Relaxed structures: amorphous Ag21Sb9Te70

A learned potential made each cell by melting and quenching, and DFT then relaxed it at 0 K.

A cell of the glass, with its volume free (Ag21Sb9Te70), relaxed in r2SCAN+rVV10:
100
Lattice="14.5721 0 0 0 14.5721 0 0 0 14.5721" pbc="T T T"
Sb 10.014 3.725 0.037
Te 13.141 13.146 0.089
Te 3.515 9.037 0.449
Te 8.099 11.882 0.47
Te 3.298 13.084 0.749
Te 10.785 6.605 0.904
Te 0.107 1.095 0.977
Te 7.074 3.933 0.99
Ag 5.559 10.892 0.955
Ag 13.271 3.513 1.215
Te 7.035 6.757 1.97
Te 0.313 9.318 2.009
Te 4.255 6.386 2.08
Te 10.543 0.27 2.367
Te 10.13 11.805 2.493
Te 7.103 0.242 2.674
Te 10.914 3.305 2.72
Te 4.268 0.325 3.038
Te 0.31 4.839 3.037
Ag 4.016 11.675 3.238
Te 0.173 11.883 3.207
Ag 7.11 2.902 3.588
Te 12.038 8.375 3.583
Te 0.747 0.566 3.67
Ag 8.926 5.129 3.722
Te 6.498 10.59 3.797
Ag 1.134 7.407 3.879
Te 4.171 3.085 3.97
Te 9.458 7.785 4.534
Te 3.808 7.865 4.461
Ag 12.568 0.656 4.635
Sb 8.081 13.012 4.755
Sb 12.682 5.364 4.961
Te 12.337 12.161 5.049
Sb 1.134 3.034 5.179
Te 2.104 11.171 5.152
Ag 3.532 13.553 5.462
Te 9.857 0.816 5.611
Te 8.337 3.338 6.013
Te 4.087 5.422 5.996
Te 13.19 9.444 5.997
Ag 5.666 2.261 6.305
Te 6.902 5.999 6.335
Te 13.05 2.898 6.393
Te 0.063 6.828 6.452
Te 6.736 9.754 6.511
Te 6.087 13.986 6.614
Te 9.975 11.607 6.904
Te 1.919 0.518 7.147
Te 10.254 6.591 7.059
Te 4.039 9.688 7.273
Ag 11.069 9.155 7.864
Te 13.038 14.185 8.246
Te 3.556 2.471 8.351
Sb 10.121 14.221 8.389
Te 0.979 10.182 8.54
Sb 2.803 6.75 8.636
Sb 7.063 12.369 8.814
Ag 1.467 12.929 9.017
Sb 7.412 5.862 9.237
Te 1.21 4.359 9.32
Te 7.371 2.253 9.367
Te 4.2 11.969 9.392
Te 11.504 4.953 9.468
Te 7.21 8.662 9.625
Te 10.233 2.28 9.956
Te 4.753 5.203 10.002
Te 13.86 6.601 10.027
Te 12.96 11.732 10.118
Te 13.211 1.542 10.345
Te 9.922 9.055 10.445
Te 1.941 8.707 10.778
Te 7.359 14.49 10.836
Te 10.493 12.826 11.073
Te 1.497 0.317 11.217
Ag 4.472 9.911 11.223
Ag 10.204 6.41 11.376
Te 4.298 14.227 11.391
Ag 1.174 3.328 11.972
Te 12.832 9.433 11.979
Te 6.698 11.408 12.067
Ag 0.068 12.808 12.278
Te 7.812 5.107 12.407
Ag 12.25 14.57 12.45
Te 4.469 2.418 12.765
Sb 12.819 6.305 12.775
Ag 9.247 10.682 12.784
Te 12.953 3.514 13.035
Ag 4.792 5.245 13.073
Te 5.221 7.986 13.053
Te 2.461 11.193 13.205
Te 8.806 7.452 13.633
Ag 2.287 1.176 13.939
Te 6.841 1.377 13.896
Ag 5.659 13.274 13.876
Te 0.772 7.056 14.026
Ag 14.487 10.561 14.076
Te 9.933 0.754 14.15
Te 2.236 4.698 14.158
Te 11.54 10.552 14.342

A cell of the glass, with its volume free (Ag21Sb9Te70), relaxed in r2SCAN+rVV10:
100
Lattice="14.6787 0 0 0 14.6787 0 0 0 14.6787" pbc="T T T"
Te 2.331 0.604 0.182
Te 10.648 2.02 0.179
Sb 8.49 3.931 0.298
Te 13.429 14.356 0.276
Te 7.085 10.127 0.584
Te 10.87 6.393 0.774
Te 10.952 13.145 0.778
Sb 4.507 8.128 0.931
Te 11.898 10.573 1.059
Ag 5.305 4.402 1.236
Te 1.262 10.363 1.237
Ag 9.737 8.879 1.258
Te 7.066 14.635 1.454
Te 2.617 5.963 1.611
Ag 0.941 13.232 1.675
Te 13.417 6.918 1.823
Ag 14.183 3.974 1.979
Te 4.901 12.583 2.299
Te 11.526 3.593 2.927
Te 6.585 6.7 2.857
Te 3.376 10.175 3.068
Te 1.562 2.83 3.44
Te 8.334 3.389 3.583
Te 8.113 9.117 3.589
Te 2.885 14.066 3.651
Te 12.456 0.991 3.824
Te 5.415 3.284 3.759
Te 9.108 12.13 3.893
Te 13.77 12.864 3.861
Te 8.651 0.503 4.031
Ag 1.732 7.032 4.008
Sb 11.694 10.912 4.065
Te 14.566 9.053 4.284
Ag 0.252 1.006 5.121
Te 11.905 5.328 5.118
Ag 12.064 8.261 5.123
Te 0.681 4.691 5.316
Sb 5.997 5.594 5.421
Te 3.983 7.672 5.546
Ag 9.035 5.284 5.589
Ag 2.713 11.92 5.63
Te 9.402 8.066 5.863
Te 10.785 0.839 6.055
Te 5.36 10.903 6.163
Ag 0.101 12.929 6.475
Te 6.156 13.551 6.502
Te 0.728 10.239 6.726
Ag 13.82 3.003 7.025
Ag 10.91 3.43 7.005
Te 7.082 2.091 7.112
Te 3.562 14.507 7.139
Te 2.787 4.144 7.246
Te 12.086 11.41 7.153
Te 9.356 12.152 7.43
Te 12.888 7.037 7.737
Te 0.459 0.646 7.846
Te 2.895 6.851 8.06
Te 7.023 8.157 8.093
Te 8.502 4.27 8.229
Ag 2.095 12.632 8.669
Te 4.968 2.293 8.946
Ag 5.761 10.538 8.91
Sb 12.403 14.482 8.91
Te 12.68 4.309 9.237
Sb 11.213 8.766 9.253
Ag 8.586 10.25 9.301
Ag 0.805 4.294 9.361
Te 2.859 10.001 9.501
Ag 5.16 6.729 9.815
Te 6.196 13.127 9.79
Te 9.677 13.726 9.813
Te 8.877 7.002 9.887
Sb 0.378 8.733 10.174
Ag 3.765 14.435 10.219
Te 2.144 2.122 10.677
Te 9.111 2.192 10.713
Te 12.936 12.45 10.811
Te 12.527 1.852 10.959
Te 5.766 4.29 10.982
Te 1.67 6.435 11.13
Te 5.056 9.131 11.295
Te 0.931 13.005 11.326
Ag 13.637 5.622 11.601
Te 11.885 7.834 11.974
Te 9.09 10.783 11.957
Te 9.34 4.58 12.243
Te 3.475 3.779 12.536
Te 6.996 12.599 12.454
Sb 0.194 0.891 12.576
Te 13.947 9.574 12.709
Te 9.391 0.433 12.932
Te 7.638 8.485 13.025
Te 4.03 14.154 13.036
Ag 11.841 4.321 13.441
Te 5.617 6.125 13.739
Te 2.976 9.77 13.653
Te 14.527 3.952 13.838
Ag 4.857 11.76 14.228
Sb 0.65 6.725 14.321
Te 6.298 2.092 14.476

A cell of the glass, with its volume free (Ag21Sb9Te70), relaxed in r2SCAN+rVV10:
100
Lattice="14.5802 0 0 0 14.5802 0 0 0 14.5802" pbc="T T T"
Ag 0.872 4.689 0.086
Te 7.266 5.262 0.173
Te 3.916 8.045 0.449
Te 11.278 5.283 0.458
Te 3.881 0.01 0.587
Sb 11.916 1.104 0.565
Te 0.013 0.111 0.735
Te 9.961 13.539 0.738
Ag 4.067 11.012 0.822
Te 7.167 8.146 1.042
Te 3.372 4.923 1.358
Te 9.498 3.328 1.723
Te 6.697 11.061 1.771
Te 10.878 7.808 1.858
Te 7.446 0.757 1.994
Te 13.057 11.152 1.989
Te 13.951 4.841 2.426
Te 3.708 2.379 2.53
Te 0.19 7.473 2.739
Te 3.072 13.002 2.833
Ag 8.501 6.913 3.11
Ag 1.386 0.706 3.177
Te 11.532 1.954 3.198
Te 3.22 8.908 3.439
Te 10.653 10.538 3.364
Ag 6.191 2.404 3.91
Te 6.415 5.22 3.942
Ag 3.861 6.274 3.934
Te 5.678 10.164 4.217
Te 8.076 13.671 4.235
Te 1.169 3.324 4.343
Te 13.685 14.147 4.481
Te 10.627 6.048 4.575
Ag 5.197 13.017 4.646
Te 0.134 11.527 4.731
Te 14.477 7.615 5.542
Sb 11.046 12.836 5.598
Sb 11.62 8.621 5.653
Te 8.599 9.209 5.721
Te 8.307 1.483 5.819
Te 2.228 0.912 6.103
Te 13.63 3.487 6.231
Ag 2.008 9.28 6.246
Te 5.098 1.211 6.297
Te 2.923 5.528 6.57
Te 6.852 5.645 6.663
Te 2.613 11.932 6.654
Te 9.37 4.506 6.787
Ag 14.01 0.591 7.027
Ag 6.702 13.516 7.061
Te 12.912 11.208 7.192
Te 8.821 11.579 7.177
Te 11.147 0.611 7.268
Ag 4.84 3.796 7.63
Te 5.632 9.022 7.559
Te 11.712 7.077 8.191
Te 4.928 11.629 8.316
Sb 0.473 4.735 8.375
Te 3.09 7.803 8.467
Ag 0.681 12.705 8.549
Te 2.309 2.396 8.8
Te 14.316 7.771 8.859
Sb 8.562 2.275 9.533
Te 12.349 3.507 9.541
Sb 9.636 8.941 9.611
Ag 10.674 13.752 9.614
Te 7.938 14.08 9.666
Te 0.233 0.579 9.751
Te 11.522 11.088 9.864
Te 7.81 5.883 9.957
Te 5.961 3.283 10.15
Te 4.503 0.649 10.389
Ag 10.666 5.464 10.434
Te 0.204 10.709 10.544
Te 2.925 10.138 10.622
Te 7.111 10.18 10.863
Te 2.255 4.049 11.245
Ag 2.104 14.123 11.654
Te 12.319 14.482 11.749
Te 10.623 7.799 12.075
Sb 12.294 2.72 12.241
Te 4.467 6.964 12.248
Te 9.326 2.43 12.345
Sb 7.326 7.5 12.316
Ag 9.579 13.971 12.441
Sb 6.353 14.2 12.36
Te 0.149 6.451 12.604
Ag 2.091 8.392 12.6
Ag 3.534 1.948 12.851
Ag 9.339 5.231 12.915
Te 0.093 12.511 12.885
Te 8.273 11.45 13.041
Te 4.041 12.506 12.973
Te 0.817 2.197 13.324
Ag 4.738 4.513 13.441
Te 6.163 2.111 13.888
Te 13.649 8.541 14.09
Te 11.523 11.392 14.178
Ag 9.595 9.303 14.393
Te 1.3 10.45 14.5

A cell of the glass, with its volume free (Ag21Sb9Te70), relaxed in r2SCAN+rVV10:
100
Lattice="14.6762 0 0 0 14.6762 0 0 0 14.6762" pbc="T T T"
Te 11.106 0.283 0.065
Te 3.401 0.097 0.163
Te 1.959 7.547 0.248
Ag 13.951 0.014 0.439
Te 7.223 12.814 1.052
Te 5.723 5.785 1.17
Te 11.01 3.109 1.267
Ag 10.553 6.053 1.305
Te 14.452 3.224 1.36
Sb 3.673 3.849 1.428
Te 2.219 11.453 1.776
Te 12.584 7.781 1.908
Te 8.314 2.435 2.02
Ag 10.142 9.085 2.091
Te 11.202 11.693 2.06
Te 1.397 5.399 2.336
Sb 9.503 14.05 2.277
Te 4.955 8.237 2.381
Ag 3.308 13.889 2.778
Te 0.123 14.4 3.07
Te 8.585 5.843 3.374
Te 5.634 0.688 3.537
Te 0.218 11.542 3.696
Ag 7.045 13.027 4.007
Te 12.473 0.892 4.241
Te 8.514 8.662 4.352
Te 4.619 10.942 4.399
Sb 10.866 4.832 4.681
Te 12.831 7.464 4.693
Te 1.54 7.687 4.791
Te 4.165 6.811 4.869
Te 11.405 11.629 4.879
Te 9.78 2.164 5.196
Te 1.791 2.833 5.191
Te 13.854 3.634 5.253
Te 6.44 3.997 5.48
Ag 1.997 10.349 5.549
Te 2.998 13.321 5.535
Te 8.389 11.43 5.768
Sb 10.779 8.945 6.009
Sb 5.586 14.499 6.278
Ag 1.202 5.395 6.529
Ag 13.026 0.161 6.815
Te 5.861 10.55 6.916
Te 1.174 0.524 6.956
Te 10.332 5.701 7.32
Te 7.102 6.013 7.263
Te 5.165 2.423 7.482
Ag 4.904 7.804 7.504
Te 8.955 14.446 7.728
Te 13.949 10.835 7.89
Sb 9.848 2.744 7.966
Te 11.785 12.645 8.003
Ag 14.096 3.864 8.187
Te 13.748 6.599 8.195
Te 2.641 9.385 8.185
Te 3.145 5.487 8.564
Te 1.247 12.668 8.646
Te 12.344 1.915 8.946
Ag 7.612 12.004 9.189
Ag 7.205 1.595 9.365
Te 5.136 13.084 9.455
Te 2.994 1.117 9.649
Te 9.6 10.241 9.584
Te 8.376 7.723 9.692
Sb 1.152 7.551 9.877
Te 1.614 3.527 9.979
Ag 3.854 10.788 10.304
Te 7.851 4.179 10.366
Te 5.717 8.207 10.429
Te 13.553 9.57 10.615
Te 9.165 14.267 10.573
Ag 11.875 13.28 10.729
Te 14.538 14.177 10.802
Te 5.326 0.634 11.284
Te 11.834 4.976 11.285
Ag 11.116 1.38 11.556
Ag 6.422 10.761 11.636
Te 5.249 4.193 11.836
Sb 10.751 7.551 11.917
Sb 0.984 11.685 12.085
Ag 9.367 10.446 12.33
Te 9.554 3.563 12.539
Te 2.891 9.145 12.466
Te 13.708 1.546 12.742
Te 7.83 12.92 12.882
Ag 5.626 6.713 12.986
Te 0.252 6.221 13.172
Te 11.559 12.166 13.255
Te 2.765 3.967 13.425
Te 13.144 8.412 13.36
Te 3.48 12.392 13.404
Ag 12.93 4.24 13.837
Te 8.87 6.429 13.754
Te 5.591 9.312 14.052
Ag 6.092 0.337 14.315
Ag 1.373 1.76 14.3
Te 6.88 2.961 14.257
Te 14.151 11.867 14.487
Te 8.461 9.137 14.589

A cell of the glass, with its volume free (Ag21Sb9Te70), relaxed in r2SCAN+rVV10:
100
Lattice="14.6113 0 0 0 14.6113 0 0 0 14.6113" pbc="T T T"
Te 4.912 12.662 0.078
Ag 11.563 5.225 0.187
Te 12.399 2.582 0.332
Te -0.001 5.803 0.551
Te 6.726 7.306 0.618
Te 6.469 1.609 0.786
Te 10.958 7.863 0.765
Ag 13.884 10.183 0.919
Te 0.328 13.97 1.284
Ag 7.108 9.995 1.525
Ag 12.198 14.227 1.509
Ag 2.164 1.473 1.674
Te 11.609 11.452 1.938
Te 5.253 4.553 2.043
Te 14.606 3.478 2.136
Te 4.619 0.041 2.162
Te 9.266 4.415 2.379
Te 9.777 0.854 2.46
Sb 8.781 7.243 2.573
Te 13.895 7.8 2.567
Te 1.179 11.398 2.577
Te 3.471 6.712 2.926
Te 4.894 10.349 2.977
Te 9.012 10.63 3.503
Te 3.484 3.012 3.693
Te 7.988 13.919 4.031
Ag 7.159 4.258 4.147
Te 11.975 1.163 4.193
Te 1.382 8.747 4.152
Sb 11.662 4.318 4.285
Te 5.571 8.056 4.515
Te 11.467 7.358 4.647
Te 12.163 10.862 4.633
Te 14.44 12.518 4.814
Te 14.474 4.909 5.263
Te 2.781 14.072 5.346
Te 0.958 1.679 5.383
Te 7.278 1.698 5.408
Te 5.677 12.012 5.37
Sb 3.185 5.301 5.495
Te 7.663 9.673 5.916
Ag 4.677 1.466 6.091
Te 10.643 13.966 6.343
Te 5.876 5.212 6.39
Te 9.246 7.145 6.395
Te 3.357 10.347 6.69
Te 10.674 3.882 6.962
Te 2.488 2.815 7.439
Ag 9.213 1.46 7.48
Ag 11.903 7.43 7.559
Te 0.849 9.314 7.584
Ag 14.47 11.994 7.676
Te 12.995 14.321 7.78
Sb 13.259 3.045 7.923
Te 14.145 5.843 7.931
Te 9.676 11.792 8.141
Te 2.619 12.969 8.123
Te 6.744 12.962 8.059
Te 5.564 8.623 8.5
Te 11.989 10.138 8.461
Sb 5.431 0.743 8.839
Te 1.266 0.872 9.485
Ag 9.915 8.667 9.497
Te 7.664 2.36 9.631
Te 4.959 4.551 9.738
Ag 5.646 11.081 9.727
Te 3.355 6.965 9.808
Te 7.675 7.218 9.937
Ag 10.003 0.992 10.29
Sb 10.87 5.264 10.355
Te 1.161 9.481 10.429
Ag 13.581 11.412 10.403
Te 12.273 2.773 10.619
Ag 2.911 2.745 10.791
Te 3.046 11.596 10.833
Te 10.188 12.905 10.818
Ag 7.455 12.799 11.227
Te 14.162 13.95 11.362
Te 1.362 5.122 11.517
Te 12.822 7.03 11.453
Te 4.966 14.314 11.462
Ag 5.116 8.017 11.758
Ag 7.513 0.895 12.125
Te 5.526 4.592 12.515
Sb 10.744 8.687 12.496
Te 6.071 10.58 12.493
Ag 7.6 6.973 12.674
Ag 14.162 3.143 12.81
Te 9.566 4.963 12.828
Te 12.683 10.68 13.028
Ag 4.895 1.965 13.074
Te 9.864 1.846 13.342
Sb 1.618 13.614 13.314
Te 2.056 1.835 13.469
Te 0.971 9.016 13.584
Te 10.775 13.753 13.639
Sb 2.951 5.168 13.843
Te 8.501 10.701 13.952
Te 3.51 7.984 14.096
Te 7.814 13.518 14.504

A cell of the glass, with its volume free (Ag21Sb9Te70), relaxed in r2SCAN+rVV10:
100
Lattice="14.572 0 0 0 14.572 0 0 0 14.572" pbc="T T T"
Te 1.715 9.164 0.108
Te 13.593 8.053 0.227
Te 8.472 8.476 0.162
Te 5.72 14.203 0.365
Te 8.357 1.791 0.594
Te 1.859 11.994 0.582
Te 2.698 0.532 0.774
Te 0.607 5.166 0.835
Ag 10.714 0.154 0.872
Ag 4.031 7.83 1.257
Te 4.796 3.022 1.595
Te 6.393 5.34 1.64
Te 0.07 1.137 1.704
Ag 13.466 13.102 1.786
Te 11.751 2.673 2.045
Sb 9.111 4.211 2.062
Ag 6.732 8.261 2.223
Sb 4.857 12.166 2.17
Sb 10.777 10.243 2.273
Te 7.53 12.806 2.805
Te 2.319 6.076 2.877
Ag 1.601 8.895 2.993
Te 13.607 4.737 3.118
Te 11.019 12.928 3.075
Te 10.96 6.528 3.268
Te 0.768 11.601 3.354
Te 4.626 9.256 3.62
Te 12.887 9.104 3.848
Te 3.34 13.494 4.214
Te 8.513 7.372 4.267
Ag 14.419 14.413 4.25
Te 1.932 2.647 4.45
Te 8.09 2.816 4.469
Sb 4.959 3.099 4.475
Te 7.974 10.775 4.72
Ag 0.241 6.837 4.793
Te 11.816 0.703 5.238
Ag 8.613 0.202 5.327
Te 4.226 7.132 5.437
Te 5.371 0.43 5.475
Te 12.152 3.365 6.021
Te 1.668 8.956 6.099
Te 13.916 10.845 6.339
Te 1.473 4.523 6.435
Te 8.055 5.562 6.555
Sb 10.656 8.812 6.639
Te 5.474 10.962 6.585
Te 9.349 12.356 6.579
Te 1.159 0.434 6.734
Te 12.454 6.61 6.769
Ag 5.904 8.331 7.332
Ag 9.898 3.63 7.602
Ag 3.795 1.114 7.788
Ag 14.288 2.763 7.791
Te 4.023 3.949 7.771
Te 11.694 13.956 7.818
Te 7.774 1.721 7.853
Te 8.49 7.814 8.281
Te 0.442 12.728 8.379
Te 1.803 7.672 8.608
Te 3.178 12.117 8.578
Te 6.65 12.397 8.612
Te 12.012 9.756 9.027
Te 6.771 4.365 9.074
Ag 11.645 5.422 9.154
Ag 13.776 7.279 9.152
Te 12.668 1.355 9.664
Te 5.378 6.894 9.734
Ag 10.487 11.988 9.773
Ag 3.169 5.191 10.119
Te 10.58 3.139 10.308
Te 0.797 3.746 10.345
Te 4.567 0.504 10.452
Sb 2.933 9.766 10.513
Te 8.062 10.681 10.466
Te 7.559 0.674 10.562
Te 1.573 0.058 11.143
Te 0.272 10.499 11.13
Te 10.936 8.219 11.17
Te 13.452 5.428 11.375
Te 10.951 13.941 11.691
Te 8.427 5.104 11.907
Te 4.465 2.883 11.999
Ag 13.782 8.112 11.975
Te 2.388 6.995 12.069
Sb 6.853 7.703 12.267
Sb 6.77 12.562 12.523
Te 3.699 11.83 12.604
Ag 7.339 2.622 12.664
Ag 0.363 12.661 12.809
Ag 10.039 10.129 12.873
Ag 10.133 1.975 12.98
Sb 1.787 2.151 12.978
Te 4.68 6.278 13.645
Te 9.42 12.678 13.745
Te 13.189 0.044 13.827
Te 5.727 10.217 13.917
Te 12.196 3.729 13.967
Te 10.187 5.931 14.181
Te 12.449 10.591 14.521
